Relaxed structures from a DFT study of these cases:
- a layer of atomic H on the Al/Ni-terminated NiAl(110) surface; 10.0 H atoms/nm²
- subsurface interstitial H under the Al/Ni-terminated NiAl(110) surface
- inward diffusion of H at the Al/Ni-terminated NiAl(110) surface
- outward diffusion of H at the Al/Ni-terminated NiAl(110) surface
- the transition state for diffusion of H into the Al/Ni-terminated NiAl(110) surface

They can include metastable forms, forms that only their symmetry keeps from distorting, and reference structures, such as a clean host or a free molecule. Many lattices were held, and may come from another functional. Learned potentials proposed many of the starting structures, and made any amorphous part.

A slab (36 Al, 7 H and 36 Ni atoms), relaxed in rev-vdW-DF2 with the first 24 atoms held:
79
Lattice="8.6358 0 0 -2.8786 8.1419 0 0 0 23.7" pbc="T T F"
Ni 0 0 5.5
Al 6.237 0.678 5.5
Ni 3.838 1.357 5.5
Al 1.439 2.035 5.5
Ni -0.96 2.714 5.5
Al 5.277 3.392 5.5
Ni 2.879 4.071 5.5
Al 0.48 4.75 5.5
Ni -1.919 5.428 5.5
Al 4.318 6.106 5.5
Ni 1.919 6.785 5.5
Al -0.48 7.463 5.5
Al 4.318 0 7.535
Ni 1.919 0.678 7.535
Al -0.48 1.357 7.535
Ni 5.757 2.035 7.535
Al 3.358 2.714 7.535
Ni 0.959 3.392 7.535
Al -1.439 4.071 7.535
Ni 4.798 4.75 7.535
Al 2.399 5.428 7.535
Ni 0 6.106 7.535
Al -2.399 6.785 7.535
Ni 3.838 7.463 7.535
Ni 0 0.005 9.563
Al 6.235 0.679 9.568
Ni 3.834 1.351 9.561
Al 1.438 2.036 9.558
Ni 7.676 2.708 9.566
Al 5.278 3.386 9.566
Ni 2.88 4.072 9.564
Al 0.479 4.749 9.551
Ni 6.715 5.427 9.565
Al 4.317 6.112 9.566
Ni 1.917 6.789 9.563
Al -0.481 7.462 9.558
Ni 1.916 0.678 11.564
Al 8.151 1.365 11.624
Ni 5.75 2.017 11.604
Al 3.358 2.711 11.607
Ni 0.968 3.405 11.554
Al 7.196 4.053 11.612
Ni 4.797 4.748 11.57
Al 2.399 5.444 11.611
Ni -0.008 6.092 11.557
Al 6.235 6.785 11.61
Ni 3.839 7.48 11.594
Al 1.442 8.135 11.621
Al 1.424 2.043 13.585
Al 5.266 3.395 13.602
Ni 2.856 4.091 13.649
Al 0.481 4.749 13.604
Al 4.333 6.106 13.6
Al -0.461 7.457 13.584
Ni 0.024 0.011 13.668
Al 6.241 0.678 13.694
Ni 3.826 1.349 13.67
Ni 7.659 2.709 13.731
Ni -1.892 5.401 13.654
Ni 1.935 6.798 13.72
Ni 1.918 0.674 15.567
Al 3.288 2.744 15.635
Al -2.333 6.764 15.634
Al 4.385 0.038 15.727
Al 8.099 1.313 15.72
Ni 5.608 2.192 15.728
Ni 0.922 3.374 15.67
Al -1.432 4.088 15.698
Ni 4.801 4.75 15.651
Al 2.396 5.413 15.685
Ni 0.037 6.13 15.671
Ni 3.97 7.312 15.719
H -0.213 7.601 16.549
H 1.638 2.073 16.552
H 5.608 3.617 16.649
H 0.26 4.681 16.593
H 4 5.89 16.641
H 7.454 0.106 16.89
H 4.973 1.269 16.899

A slab (36 Al, 7 H and 36 Ni atoms), relaxed in rev-vdW-DF2 with the first 24 atoms held:
79
Lattice="8.6358 0 0 -2.8786 8.1419 0 0 0 23.7" pbc="T T F"
Ni 0 0 5.5
Al 6.237 0.678 5.5
Ni 3.838 1.357 5.5
Al 1.439 2.035 5.5
Ni -0.96 2.714 5.5
Al 5.277 3.392 5.5
Ni 2.879 4.071 5.5
Al 0.48 4.75 5.5
Ni -1.919 5.428 5.5
Al 4.318 6.106 5.5
Ni 1.919 6.785 5.5
Al -0.48 7.463 5.5
Al 4.318 0 7.535
Ni 1.919 0.678 7.535
Al -0.48 1.357 7.535
Ni 5.757 2.035 7.535
Al 3.358 2.714 7.535
Ni 0.959 3.392 7.535
Al -1.439 4.071 7.535
Ni 4.798 4.75 7.535
Al 2.399 5.428 7.535
Ni 0 6.106 7.535
Al -2.399 6.785 7.535
Ni 3.838 7.463 7.535
Ni 8.631 0.001 9.561
Al 6.237 0.678 9.551
Ni 3.836 1.359 9.564
Al 1.44 2.034 9.565
Ni -0.955 2.713 9.568
Al 5.28 3.393 9.551
Ni 2.883 4.07 9.557
Al 0.483 4.748 9.568
Ni -1.919 5.428 9.566
Al 4.318 6.107 9.565
Ni 1.918 6.786 9.563
Al -0.484 7.466 9.569
Ni 5.761 2.037 11.549
Al 4.309 0.013 11.608
Ni 1.91 0.692 11.599
Al -0.474 1.365 11.625
Al 3.357 2.706 11.619
Ni 0.977 3.382 11.587
Al -1.426 4.062 11.614
Ni 4.806 4.725 11.564
Al 2.405 5.429 11.609
Ni 0.001 6.108 11.583
Al 6.232 6.785 11.612
Ni 3.831 7.489 11.563
Al 6.236 0.7 13.6
Al 5.277 3.373 13.599
Al 0.491 4.755 13.601
Al 4.318 6.106 13.572
Ni 1.919 6.829 13.644
Al -0.495 7.455 13.602
Ni 8.612 0.002 13.685
Ni 3.815 1.361 13.722
Al 1.434 2.037 13.693
Ni -0.946 2.711 13.725
Ni 2.903 4.062 13.668
Ni 6.713 5.391 13.654
Ni 4.81 4.713 15.609
Al 2.433 5.491 15.613
Al 6.198 6.72 15.637
Ni 3.824 7.492 15.605
Al 4.326 0.003 15.687
Ni 1.907 0.47 15.725
Al -0.417 1.375 15.735
Ni 5.757 2.041 15.681
Al 3.281 2.7 15.728
Ni 0.978 3.601 15.722
Al 7.195 4.065 15.7
Ni -0.002 6.111 15.652
H 4.496 6.175 16.523
H 6.063 0.606 16.587
H 4.947 3.3 16.578
H 0.104 4.723 16.643
H -0.082 7.501 16.65
H 0.834 0.803 16.894
H 2.04 3.269 16.895

A slab (36 Al, 7 H and 36 Ni atoms), relaxed in rev-vdW-DF2 with the first 24 atoms held:
79
Lattice="8.6358 0 0 -2.8786 8.1419 0 0 0 23.7" pbc="T T F"
Ni 0 0 5.5
Al 6.237 0.678 5.5
Ni 3.838 1.357 5.5
Al 1.439 2.035 5.5
Ni -0.96 2.714 5.5
Al 5.277 3.392 5.5
Ni 2.879 4.071 5.5
Al 0.48 4.75 5.5
Ni -1.919 5.428 5.5
Al 4.318 6.106 5.5
Ni 1.919 6.785 5.5
Al -0.48 7.463 5.5
Al 4.318 0 7.535
Ni 1.919 0.678 7.535
Al -0.48 1.357 7.535
Ni 5.757 2.035 7.535
Al 3.358 2.714 7.535
Ni 0.959 3.392 7.535
Al -1.439 4.071 7.535
Ni 4.798 4.75 7.535
Al 2.399 5.428 7.535
Ni 0 6.106 7.535
Al -2.399 6.785 7.535
Ni 3.838 7.463 7.535
Ni 0.009 0.001 9.572
Al 6.244 0.678 9.568
Ni 3.849 1.358 9.562
Al 1.442 2.035 9.553
Ni -0.959 2.718 9.558
Al 5.278 3.396 9.57
Ni 2.872 4.071 9.569
Al 0.479 4.753 9.556
Ni -1.919 5.427 9.563
Al 4.32 6.107 9.574
Ni 1.921 6.786 9.56
Al -0.477 7.463 9.551
Al 4.328 0.003 11.61
Ni 1.925 0.671 11.555
Al -0.477 1.354 11.613
Ni 5.771 2.04 11.589
Al 3.367 2.713 11.61
Ni 0.97 3.396 11.551
Al -1.438 4.08 11.615
Ni 4.796 4.741 11.605
Al 2.404 5.435 11.618
Ni 0.005 6.119 11.555
Al 6.233 6.78 11.62
Ni 3.844 7.475 11.598
Al 1.436 2.029 13.576
Ni -0.93 2.726 13.648
Al 0.485 4.761 13.583
Al 4.304 6.105 13.622
Al -0.498 7.454 13.596
Al 6.227 0.708 13.658
Ni 3.807 1.337 13.656
Al 5.29 3.363 13.658
Ni 2.895 4.052 13.677
Ni 6.698 5.422 13.702
Ni 1.907 6.815 13.686
Ni 5.74 8.135 13.708
Ni 1.909 0.677 15.65
Ni 1.005 3.394 15.576
Al 4.291 0.008 15.679
Al -0.48 1.374 15.674
Al 3.359 2.689 15.669
Al -1.423 4.065 15.668
Ni 4.771 4.76 15.681
Al 2.377 5.428 15.664
Ni -0.022 6.108 15.652
Al 6.222 6.778 15.701
Ni 3.822 7.442 15.686
Ni 5.815 2.056 15.964
H 1.196 1.979 16.55
H 0.645 4.792 16.541
H 4.598 6.207 16.625
H -0.729 7.374 16.587
H 5.805 0.453 16.659
H 4.807 3.299 16.658
H 7.043 2.498 16.885

A slab (36 Al, 7 H and 36 Ni atoms), relaxed in rev-vdW-DF2 with the first 24 atoms held:
79
Lattice="8.6358 0 0 -2.8786 8.1419 0 0 0 23.7" pbc="T T F"
Ni 0 0 5.5
Al 6.237 0.678 5.5
Ni 3.838 1.357 5.5
Al 1.439 2.035 5.5
Ni -0.96 2.714 5.5
Al 5.277 3.392 5.5
Ni 2.879 4.071 5.5
Al 0.48 4.75 5.5
Ni -1.919 5.428 5.5
Al 4.318 6.106 5.5
Ni 1.919 6.785 5.5
Al -0.48 7.463 5.5
Al 4.318 0 7.535
Ni 1.919 0.678 7.535
Al -0.48 1.357 7.535
Ni 5.757 2.035 7.535
Al 3.358 2.714 7.535
Ni 0.959 3.392 7.535
Al -1.439 4.071 7.535
Ni 4.798 4.75 7.535
Al 2.399 5.428 7.535
Ni 0 6.106 7.535
Al -2.399 6.785 7.535
Ni 3.838 7.463 7.535
Ni 0.01 0.002 9.561
Al 6.24 0.678 9.553
Ni 3.84 1.361 9.559
Al 1.442 2.037 9.57
Ni 7.671 2.714 9.569
Al 5.277 3.396 9.557
Ni 2.88 4.071 9.564
Al 0.482 4.75 9.573
Ni -1.918 5.429 9.559
Al 4.319 6.106 9.551
Ni 1.927 6.786 9.574
Al -0.474 7.465 9.568
Ni 1.932 0.681 11.598
Al -0.472 1.354 11.609
Ni 5.77 2.039 11.552
Al 3.36 2.721 11.615
Ni 0.959 3.383 11.597
Al -1.433 4.078 11.617
Ni 4.802 4.762 11.559
Al 2.393 5.423 11.623
Ni 0.002 6.118 11.591
Al -2.391 6.789 11.608
Ni 3.84 7.455 11.554
Al 1.442 8.141 11.614
Al 6.234 0.672 13.58
Al 5.283 3.403 13.583
Al 0.469 4.749 13.62
Al 4.3 6.097 13.598
Ni 3.864 1.371 13.658
Al 1.45 2.01 13.655
Ni -0.946 2.692 13.669
Ni 2.866 4.059 13.702
Ni -1.932 5.463 13.681
Ni 1.905 6.785 13.708
Al -0.483 7.491 13.656
Ni 5.733 8.12 13.661
Ni 5.805 2.048 15.581
Al 4.324 0.012 15.683
Al 8.155 1.341 15.664
Al 3.375 2.71 15.681
Ni 0.945 3.397 15.679
Al 7.186 4.069 15.652
Ni 4.78 4.749 15.655
Al 2.382 5.424 15.699
Ni -0.023 6.091 15.681
Al 6.212 6.79 15.677
Ni 3.83 7.459 15.652
Ni 1.978 0.699 15.966
H 6.005 0.622 16.549
H 5.076 3.295 16.544
H 0.736 4.842 16.612
H 4.556 6.187 16.588
H 0.97 1.941 16.659
H -0.924 7.236 16.665
H 3.208 1.126 16.891

A slab (36 Al, 7 H and 36 Ni atoms), relaxed in rev-vdW-DF2 with the first 24 atoms held:
79
Lattice="8.6358 0 0 -2.8786 8.1419 0 0 0 23.7" pbc="T T F"
Ni 0 0 5.5
Al 6.237 0.678 5.5
Ni 3.838 1.357 5.5
Al 1.439 2.035 5.5
Ni -0.96 2.714 5.5
Al 5.277 3.392 5.5
Ni 2.879 4.071 5.5
Al 0.48 4.75 5.5
Ni -1.919 5.428 5.5
Al 4.318 6.106 5.5
Ni 1.919 6.785 5.5
Al -0.48 7.463 5.5
Al 4.318 0 7.535
Ni 1.919 0.678 7.535
Al -0.48 1.357 7.535
Ni 5.757 2.035 7.535
Al 3.358 2.714 7.535
Ni 0.959 3.392 7.535
Al -1.439 4.071 7.535
Ni 4.798 4.75 7.535
Al 2.399 5.428 7.535
Ni 0 6.106 7.535
Al -2.399 6.785 7.535
Ni 3.838 7.463 7.535
Ni 0.003 0.004 9.561
Al 6.241 0.681 9.57
Ni 3.835 1.358 9.566
Al 1.441 2.038 9.558
Ni -0.956 2.714 9.567
Al 5.281 3.393 9.573
Ni 2.882 4.072 9.556
Al 0.483 4.749 9.551
Ni -1.91 5.429 9.575
Al 4.325 6.109 9.568
Ni 1.929 6.787 9.559
Al -0.477 7.464 9.554
Ni 0.006 6.1 11.549
Ni 1.937 0.683 11.558
Al -0.476 1.363 11.618
Ni 5.762 2.027 11.595
Al 3.368 2.721 11.613
Ni 0.972 3.407 11.56
Al 7.195 4.066 11.627
Ni 4.803 4.763 11.592
Al 2.408 5.432 11.606
Al -2.394 6.785 11.617
Ni 3.852 7.466 11.598
Al 1.45 8.14 11.606
Al 1.44 2.045 13.583
Al 5.268 3.39 13.619
Al 0.457 4.739 13.601
Al -0.484 7.453 13.58
Ni 0.024 0.011 13.671
Al 6.247 0.651 13.654
Ni 3.845 1.338 13.668
Ni 7.663 2.696 13.707
Ni 2.866 4.099 13.675
Ni 6.697 5.43 13.71
Al 4.313 6.133 13.656
Ni 1.894 6.762 13.651
Ni 1.966 0.696 15.582
Al -0.468 1.356 15.694
Ni 5.747 2.038 15.678
Al 3.349 2.711 15.65
Ni 0.953 3.383 15.656
Al 7.177 4.065 15.705
Ni 4.777 4.736 15.68
Al 2.369 5.433 15.666
Ni -0.007 6.106 15.651
Al -2.391 6.789 15.695
Al 1.437 8.12 15.654
Ni 3.9 7.482 15.961
H -0.708 7.407 16.55
H 1.231 1.934 16.553
H 5.016 3.297 16.601
H 0.721 4.831 16.58
H 5.768 0.575 16.652
H 3.867 5.884 16.659
H 5.124 7.906 16.897

A slab (36 Al, 7 H and 36 Ni atoms), relaxed in rev-vdW-DF2 with the first 24 atoms held:
79
Lattice="8.6358 0 0 -2.8786 8.1419 0 0 0 23.7" pbc="T T F"
Ni 0 0 5.5
Al 6.237 0.678 5.5
Ni 3.838 1.357 5.5
Al 1.439 2.035 5.5
Ni -0.96 2.714 5.5
Al 5.277 3.392 5.5
Ni 2.879 4.071 5.5
Al 0.48 4.75 5.5
Ni -1.919 5.428 5.5
Al 4.318 6.106 5.5
Ni 1.919 6.785 5.5
Al -0.48 7.463 5.5
Al 4.318 0 7.535
Ni 1.919 0.678 7.535
Al -0.48 1.357 7.535
Ni 5.757 2.035 7.535
Al 3.358 2.714 7.535
Ni 0.959 3.392 7.535
Al -1.439 4.071 7.535
Ni 4.798 4.75 7.535
Al 2.399 5.428 7.535
Ni 0 6.106 7.535
Al -2.399 6.785 7.535
Ni 3.838 7.463 7.535
Ni 8.635 -0.001 9.564
Al 6.237 0.683 9.567
Ni 3.839 1.362 9.566
Al 1.44 2.035 9.558
Ni -0.957 2.719 9.56
Al 5.277 3.393 9.568
Ni 2.875 4.066 9.563
Al 0.48 4.75 9.558
Ni 6.716 5.423 9.563
Al 4.318 6.101 9.568
Ni 1.921 6.786 9.566
Al -0.479 7.463 9.551
Al 4.319 0.016 11.613
Ni 1.913 0.665 11.555
Al -0.48 1.358 11.607
Ni 5.765 2.054 11.593
Al 3.364 2.707 11.624
Ni 0.96 3.393 11.564
Al 7.193 4.079 11.621
Ni 4.793 4.732 11.6
Al 2.4 5.427 11.61
Ni 0.008 6.12 11.553
Al 6.238 6.768 11.61
Ni 3.842 7.464 11.578
Al 6.246 0.679 13.602
Al 1.456 2.028 13.583
Al 0.463 4.758 13.583
Al 4.304 6.105 13.602
Al -0.481 7.462 13.603
Ni 3.849 1.364 13.724
Ni -0.94 2.722 13.661
Al 5.276 3.389 13.695
Ni 2.859 4.064 13.673
Ni 6.699 5.421 13.72
Ni 1.896 6.806 13.658
Ni -2.857 8.117 13.653
Al -0.413 1.336 15.63
Ni 0.959 3.391 15.561
Al 2.327 5.453 15.643
Ni 1.957 0.699 15.671
Ni 5.901 1.88 15.725
Al 3.42 2.75 15.724
Al 7.132 4.029 15.712
Ni 4.652 4.903 15.726
Ni -0.04 6.087 15.668
Al -2.395 6.794 15.688
Ni 3.843 7.463 15.655
Al 1.433 8.13 15.696
H 5.919 0.458 16.646
H 1.23 2 16.552
H 0.68 4.785 16.552
H 4.65 6.328 16.65
H -0.718 7.384 16.59
H 6.532 2.807 16.891
H 4.035 3.972 16.897

A slab (36 Al, 7 H and 36 Ni atoms), relaxed in rev-vdW-DF2 with the first 24 atoms held:
79
Lattice="8.6358 0 0 -2.8786 8.1419 0 0 0 23.7" pbc="T T F"
Ni 0 0 5.5
Al 6.237 0.678 5.5
Ni 3.838 1.357 5.5
Al 1.439 2.035 5.5
Ni -0.96 2.714 5.5
Al 5.277 3.392 5.5
Ni 2.879 4.071 5.5
Al 0.48 4.75 5.5
Ni -1.919 5.428 5.5
Al 4.318 6.106 5.5
Ni 1.919 6.785 5.5
Al -0.48 7.463 5.5
Al 4.318 0 7.535
Ni 1.919 0.678 7.535
Al -0.48 1.357 7.535
Ni 5.757 2.035 7.535
Al 3.358 2.714 7.535
Ni 0.959 3.392 7.535
Al -1.439 4.071 7.535
Ni 4.798 4.75 7.535
Al 2.399 5.428 7.535
Ni 0 6.106 7.535
Al -2.399 6.785 7.535
Ni 3.838 7.463 7.535
Ni 0.002 0 9.562
Al 6.238 0.678 9.565
Ni 3.843 1.361 9.563
Al 1.442 2.036 9.566
Ni -0.956 2.707 9.554
Al 5.277 3.394 9.563
Ni 2.879 4.071 9.565
Al 0.482 4.75 9.563
Ni -1.921 5.436 9.555
Al 4.318 6.106 9.566
Ni 1.918 6.782 9.563
Al -0.478 7.465 9.566
Al 4.322 0.001 11.619
Ni 1.936 0.683 11.575
Al -0.471 1.345 11.616
Ni 5.766 2.047 11.577
Al 3.361 2.715 11.62
Ni 0.956 3.401 11.58
Al -1.437 4.073 11.583
Ni 4.805 4.743 11.586
Al 2.4 5.428 11.62
Ni -0.001 6.098 11.58
Al -2.401 6.797 11.616
Ni 3.833 7.462 11.573
Al 6.224 0.662 13.622
Al 1.456 2.029 13.623
Al 5.249 3.379 13.622
Al 0.505 4.759 13.622
Al 4.295 6.114 13.622
Al -0.472 7.478 13.621
Ni 3.833 1.348 13.7
Ni -0.908 2.567 13.711
Ni 2.879 4.071 13.695
H 7.192 4.072 13.664
Ni 6.659 5.577 13.724
Ni 1.918 6.792 13.702
Ni 5.755 8.139 13.726
Ni 1.936 0.678 15.702
Al 8.158 1.349 15.747
Ni 5.769 2.045 15.683
Al 3.351 2.713 15.698
Ni 0.952 3.4 15.68
Ni 4.801 4.746 15.681
Al 2.399 5.428 15.697
Ni -0.011 6.101 15.684
Ni 3.834 7.461 15.704
Al 1.438 8.141 15.702
Al 7.194 4.066 15.759
Al 6.227 6.798 15.754
H 5.987 0.596 16.601
H 1.224 1.968 16.6
H 4.992 3.295 16.596
H 0.761 4.852 16.599
H 4.55 6.182 16.614
H -0.714 7.371 16.616

A slab (36 Al, 7 H and 36 Ni atoms), relaxed in rev-vdW-DF2 with the first 24 atoms held:
79
Lattice="8.6358 0 0 -2.8786 8.1419 0 0 0 23.7" pbc="T T F"
Ni 0 0 5.5
Al 6.237 0.678 5.5
Ni 3.838 1.357 5.5
Al 1.439 2.035 5.5
Ni -0.96 2.714 5.5
Al 5.277 3.392 5.5
Ni 2.879 4.071 5.5
Al 0.48 4.75 5.5
Ni -1.919 5.428 5.5
Al 4.318 6.106 5.5
Ni 1.919 6.785 5.5
Al -0.48 7.463 5.5
Al 4.318 0 7.535
Ni 1.919 0.678 7.535
Al -0.48 1.357 7.535
Ni 5.757 2.035 7.535
Al 3.358 2.714 7.535
Ni 0.959 3.392 7.535
Al -1.439 4.071 7.535
Ni 4.798 4.75 7.535
Al 2.399 5.428 7.535
Ni 0 6.106 7.535
Al -2.399 6.785 7.535
Ni 3.838 7.463 7.535
Ni -0.001 0.01 9.559
Al 6.239 0.677 9.562
Ni 3.838 1.353 9.56
Al 1.442 2.036 9.562
Ni -0.958 2.714 9.567
Al 5.278 3.392 9.561
Ni 2.882 4.076 9.561
Al 0.479 4.751 9.562
Ni 6.718 5.419 9.558
Al 4.318 6.109 9.56
Ni 1.919 6.785 9.563
Al -0.479 7.463 9.561
Ni 1.922 0.671 11.575
Al -0.481 1.367 11.623
Ni 5.75 2.032 11.559
Al 3.36 2.714 11.614
Ni 0.976 3.399 11.559
Al -1.435 4.06 11.622
Ni 4.797 4.759 11.571
Al 2.398 5.431 11.615
Ni -0.006 6.114 11.578
Al -2.399 6.786 11.584
Ni 3.843 7.457 11.581
Al 1.44 8.141 11.614
Al 6.212 0.69 13.615
Al 1.44 2.054 13.616
Al 5.266 3.374 13.617
Al 0.497 4.738 13.617
Al 4.293 6.097 13.621
Al -0.461 7.47 13.618
Ni 8.575 0.152 13.742
Ni 3.831 1.359 13.687
Ni 7.672 2.711 13.733
Ni 2.877 4.067 13.683
Ni -1.865 5.28 13.728
Ni 1.917 6.787 13.692
H 6.229 6.786 13.667
Al 4.311 0.004 15.676
Ni 1.917 0.677 15.679
Ni 5.749 2.028 15.7
Al 3.353 2.713 15.676
Ni 0.972 3.398 15.699
Ni 4.797 4.758 15.679
Al 2.394 5.423 15.675
Ni -0.004 6.108 15.681
Ni 3.839 7.463 15.685
Al 8.143 1.377 15.775
Al 7.193 4.057 15.765
Al 6.236 6.781 15.771
H 5.964 0.576 16.611
H 1.232 1.958 16.616
H 5.02 3.31 16.597
H 0.745 4.849 16.607
H 4.009 6.004 16.598
H -0.18 7.575 16.599

A slab (36 Al, 7 H and 36 Ni atoms), relaxed in rev-vdW-DF2 with the first 24 atoms held:
79
Lattice="8.6358 0 0 -2.8786 8.1419 0 0 0 23.7" pbc="T T F"
Ni 0 0 5.5
Al 6.237 0.678 5.5
Ni 3.838 1.357 5.5
Al 1.439 2.035 5.5
Ni -0.96 2.714 5.5
Al 5.277 3.392 5.5
Ni 2.879 4.071 5.5
Al 0.48 4.75 5.5
Ni -1.919 5.428 5.5
Al 4.318 6.106 5.5
Ni 1.919 6.785 5.5
Al -0.48 7.463 5.5
Al 4.318 0 7.535
Ni 1.919 0.678 7.535
Al -0.48 1.357 7.535
Ni 5.757 2.035 7.535
Al 3.358 2.714 7.535
Ni 0.959 3.392 7.535
Al -1.439 4.071 7.535
Ni 4.798 4.75 7.535
Al 2.399 5.428 7.535
Ni 0 6.106 7.535
Al -2.399 6.785 7.535
Ni 3.838 7.463 7.535
Ni 0.006 0.001 9.572
Al 6.239 0.679 9.563
Ni 3.844 1.356 9.563
Al 1.443 2.034 9.557
Ni -0.959 2.716 9.567
Al 5.277 3.391 9.563
Ni 2.873 4.073 9.566
Al 0.478 4.752 9.556
Ni 6.714 5.426 9.566
Al 4.318 6.108 9.556
Ni 1.919 6.783 9.563
Al -0.479 7.463 9.559
Ni 1.919 0.677 11.57
Al -0.475 1.356 11.618
Ni 5.775 2.042 11.578
Al 3.363 2.72 11.61
Ni 0.972 3.398 11.552
Al -1.434 4.077 11.62
Ni 4.793 4.761 11.563
Al 2.398 5.431 11.63
Ni 0.003 6.107 11.561
Al -2.397 6.783 11.623
Ni 3.847 7.454 11.563
Al 1.448 8.138 11.61
Al 6.266 0.659 13.603
Ni 3.753 1.327 13.635
Al 1.413 2.044 13.609
Al 5.286 3.424 13.601
Al 0.486 4.751 13.607
Al 4.313 6.104 13.618
Al -0.491 7.441 13.609
Ni 7.669 2.715 13.674
Ni 2.898 4.051 13.702
Ni 6.714 5.43 13.708
Ni 1.918 6.812 13.711
Ni -2.875 8.134 13.712
H 4.915 1.73 14.652
Ni 1.937 0.671 15.679
Al -0.467 1.364 15.699
Al 3.318 2.716 15.73
Ni 0.952 3.404 15.667
Al -1.437 4.07 15.698
Ni 4.778 4.738 15.681
Al 2.387 5.426 15.675
Ni -0.018 6.1 15.678
Al 6.223 6.777 15.7
Ni 3.825 7.465 15.683
Al 1.414 8.112 15.739
Ni 5.839 2.056 15.919
H 1.222 1.957 16.584
H 0.713 4.837 16.597
H 4.589 6.203 16.606
H -0.777 7.348 16.608
H 5.904 0.514 16.669
H 4.922 3.305 16.66

A slab (36 Al, 7 H and 36 Ni atoms), relaxed in rev-vdW-DF2 with the first 24 atoms held:
79
Lattice="8.6358 0 0 -2.8786 8.1419 0 0 0 23.7" pbc="T T F"
Ni 0 0 5.5
Al 6.237 0.678 5.5
Ni 3.838 1.357 5.5
Al 1.439 2.035 5.5
Ni -0.96 2.714 5.5
Al 5.277 3.392 5.5
Ni 2.879 4.071 5.5
Al 0.48 4.75 5.5
Ni -1.919 5.428 5.5
Al 4.318 6.106 5.5
Ni 1.919 6.785 5.5
Al -0.48 7.463 5.5
Al 4.318 0 7.535
Ni 1.919 0.678 7.535
Al -0.48 1.357 7.535
Ni 5.757 2.035 7.535
Al 3.358 2.714 7.535
Ni 0.959 3.392 7.535
Al -1.439 4.071 7.535
Ni 4.798 4.75 7.535
Al 2.399 5.428 7.535
Ni 0 6.106 7.535
Al -2.399 6.785 7.535
Ni 3.838 7.463 7.535
Al 6.236 0.678 9.556
Ni 3.838 1.354 9.567
Al 1.441 2.033 9.559
Ni -0.952 2.715 9.57
Al 5.278 3.393 9.563
Ni 2.883 4.07 9.566
Al 0.482 4.75 9.556
Ni -1.92 5.43 9.563
Al 4.316 6.104 9.564
Ni 1.912 6.788 9.572
Al -0.482 7.466 9.557
Ni 5.754 8.139 9.561
Al 4.314 0.001 11.637
Ni 1.916 0.674 11.57
Al 8.154 1.351 11.618
Ni 5.767 2.025 11.56
Al 3.363 2.704 11.612
Ni 0.95 3.387 11.562
Al -1.44 4.071 11.615
Ni 4.807 4.754 11.586
Al 2.394 5.434 11.615
Ni -0.004 6.11 11.55
Al -2.401 6.788 11.613
Ni 3.832 7.474 11.565
Al 6.22 0.672 13.623
Al 1.421 2.015 13.609
Al 5.297 3.369 13.601
Ni 2.791 4.03 13.626
Al 0.454 4.756 13.61
Al 4.313 6.134 13.608
Al -0.473 7.463 13.607
Ni 3.825 1.385 13.731
Ni 7.67 2.704 13.689
Ni 6.697 5.435 13.665
Ni 1.929 6.762 13.719
Ni 5.753 8.136 13.7
H 3.949 4.429 14.654
Ni 1.899 0.67 15.681
Al 8.134 1.358 15.676
Ni 5.742 2.045 15.68
Ni 0.968 3.38 15.676
Al -1.434 4.073 15.676
Ni -0.016 6.121 15.665
Al -2.392 6.784 15.683
Ni 3.828 7.444 15.697
Al 1.432 8.136 15.698
Al 3.329 2.692 15.763
Al 2.359 5.43 15.758
Ni 4.863 4.785 15.923
H 6.504 0.782 16.598
H 1.124 1.918 16.602
H 0.251 4.669 16.572
H -0.716 7.385 16.606
H 4.962 3.246 16.67
H 4.663 6.285 16.699

A slab (36 Al, 7 H and 36 Ni atoms), relaxed in rev-vdW-DF2 with the first 24 atoms held:
79
Lattice="8.6358 0 0 -2.8786 8.1419 0 0 0 23.7" pbc="T T F"
Ni 0 0 5.5
Al 6.237 0.678 5.5
Ni 3.838 1.357 5.5
Al 1.439 2.035 5.5
Ni -0.96 2.714 5.5
Al 5.277 3.392 5.5
Ni 2.879 4.071 5.5
Al 0.48 4.75 5.5
Ni -1.919 5.428 5.5
Al 4.318 6.106 5.5
Ni 1.919 6.785 5.5
Al -0.48 7.463 5.5
Al 4.318 0 7.535
Ni 1.919 0.678 7.535
Al -0.48 1.357 7.535
Ni 5.757 2.035 7.535
Al 3.358 2.714 7.535
Ni 0.959 3.392 7.535
Al -1.439 4.071 7.535
Ni 4.798 4.75 7.535
Al 2.399 5.428 7.535
Ni 0 6.106 7.535
Al -2.399 6.785 7.535
Ni 3.838 7.463 7.535
Al 6.231 0.693 9.545
Al 4.321 6.09 9.546
Ni 3.832 1.359 9.567
Al 1.437 2.032 9.561
Ni -0.963 2.726 9.557
Al 5.273 3.391 9.57
Ni 2.874 4.063 9.568
Al 0.48 4.75 9.56
Ni -1.915 5.416 9.559
Ni 1.913 6.785 9.565
Al -0.483 7.463 9.562
Ni 5.752 8.14 9.579
Ni 3.747 7.434 11.478
Al 4.293 0.009 11.631
Ni 1.902 0.677 11.577
Al -0.477 1.39 11.604
Ni 5.767 2.032 11.577
Al 3.36 2.711 11.628
Ni 0.965 3.402 11.568
Al 7.193 4.071 11.631
Ni 4.797 4.755 11.585
Al 2.391 5.411 11.632
Ni 0.009 6.096 11.571
Al -2.373 6.761 11.604
H 4.793 7.803 12.634
Al 6.202 0.702 13.645
Al 1.433 2.044 13.623
Al 5.278 3.391 13.626
Al 0.474 4.749 13.624
Al 4.309 6.07 13.647
Al -0.467 7.455 13.621
Ni 3.816 1.366 13.711
Ni 7.671 2.701 13.691
Ni 2.875 4.055 13.709
Ni 6.703 5.441 13.702
Ni 1.929 6.787 13.707
Ni 0.065 0.013 13.818
Al 4.32 -0.001 15.706
Ni 1.937 0.676 15.697
Al -0.485 1.386 15.733
Ni 5.761 2.051 15.704
Al 3.351 2.71 15.715
Ni 0.964 3.398 15.686
Al -1.436 4.068 15.69
Ni 4.793 4.736 15.709
Al 2.394 5.429 15.702
Ni 0.001 6.112 15.689
Al -2.389 6.759 15.741
Ni 3.848 7.464 15.677
H 5.994 0.586 16.603
H 1.259 1.977 16.613
H 5.005 3.296 16.632
H 0.708 4.835 16.607
H 4.58 6.202 16.619
H -0.715 7.371 16.63
